Relaxed structures from a DFT study of the reaction O2* → 2 O* on Ir(111) precovered with 2.9 PF3 per nm²

They can include metastable forms and reference structures, such as a clean host or a free molecule. Learned potentials proposed many of the starting structures, and made any amorphous part.

A slab (F9Ir96P3), relaxed in rev-vdW-DF2 with the first 64 atoms held:
108
Lattice="10.9144 0 0 -5.4572 9.4522 0 0 0 27.5" pbc="T T F"
Ir 1.364 0.788 6
Ir 4.093 0.788 6
Ir 6.822 0.788 6
Ir 9.55 0.788 6
Ir 0 3.151 6
Ir 2.729 3.151 6
Ir 5.457 3.151 6
Ir 8.186 3.151 6
Ir -1.364 5.514 6
Ir 1.364 5.514 6
Ir 4.093 5.514 6
Ir 6.822 5.514 6
Ir -2.729 7.877 6
Ir 0 7.877 6
Ir 2.729 7.877 6
Ir 5.457 7.877 6
Ir 0 0 8.228
Ir 2.729 0 8.228
Ir 5.457 0 8.228
Ir 8.186 0 8.228
Ir -1.364 2.363 8.228
Ir 1.364 2.363 8.228
Ir 4.093 2.363 8.228
Ir 6.822 2.363 8.228
Ir -2.729 4.726 8.228
Ir 0 4.726 8.228
Ir 2.729 4.726 8.228
Ir 5.457 4.726 8.228
Ir -4.093 7.089 8.228
Ir -1.364 7.089 8.228
Ir 1.364 7.089 8.228
Ir 4.093 7.089 8.228
Ir 0 1.575 10.456
Ir 2.729 1.575 10.456
Ir 5.457 1.575 10.456
Ir 8.186 1.575 10.456
Ir -1.364 3.938 10.456
Ir 1.364 3.938 10.456
Ir 4.093 3.938 10.456
Ir 6.822 3.938 10.456
Ir -2.729 6.301 10.456
Ir 0 6.301 10.456
Ir 2.729 6.301 10.456
Ir 5.457 6.301 10.456
Ir -4.093 8.665 10.456
Ir -1.364 8.665 10.456
Ir 1.364 8.665 10.456
Ir 4.093 8.665 10.456
Ir 1.364 0.788 12.684
Ir 4.093 0.788 12.684
Ir 6.822 0.788 12.684
Ir 9.55 0.788 12.684
Ir 0 3.151 12.684
Ir 2.729 3.151 12.684
Ir 5.457 3.151 12.684
Ir 8.186 3.151 12.684
Ir -1.364 5.514 12.684
Ir 1.364 5.514 12.684
Ir 4.093 5.514 12.684
Ir 6.822 5.514 12.684
Ir -2.729 7.877 12.684
Ir 0 7.877 12.684
Ir 2.729 7.877 12.684
Ir 5.457 7.877 12.684
Ir -1.363 2.372 14.91
Ir 1.36 2.365 14.887
Ir 4.103 2.363 14.896
Ir 6.832 2.362 14.893
Ir -2.72 4.721 14.908
Ir -0.007 4.72 14.912
Ir 2.73 4.733 14.898
Ir 5.467 4.739 14.912
Ir -1.357 7.08 14.893
Ir 1.371 7.098 14.915
Ir 4.103 7.083 14.909
Ir 6.815 7.075 14.911
Ir -2.724 9.443 14.895
Ir 0.017 9.443 14.908
Ir 2.725 9.443 14.915
Ir 5.453 9.447 14.898
Ir 0.03 1.553 17.067
Ir 2.735 1.57 17.079
Ir 5.455 1.588 17.071
Ir 8.191 1.577 17.066
Ir 1.397 3.924 17.072
Ir 4.092 3.913 17.065
Ir 6.822 3.912 17.07
Ir -2.7 6.313 17.069
Ir 0.006 6.3 17.066
Ir 2.732 6.27 17.071
Ir -4.073 8.676 17.069
Ir -1.377 8.66 17.067
Ir 4.119 8.68 17.068
Ir -1.35 3.931 17.307
Ir 5.466 6.297 17.298
Ir 1.371 8.662 17.296
P -1.341 3.908 19.462
P 5.486 6.314 19.454
P 1.355 8.664 19.453
F 7.787 0.172 20.226
F -0.443 2.864 20.216
F 8.23 3.641 20.233
F 4.862 5.107 20.24
F -0.888 5.196 20.24
F 6.863 6.384 20.209
F 1.69 7.335 20.223
F 4.76 7.479 20.222
F 0.032 9.032 20.213
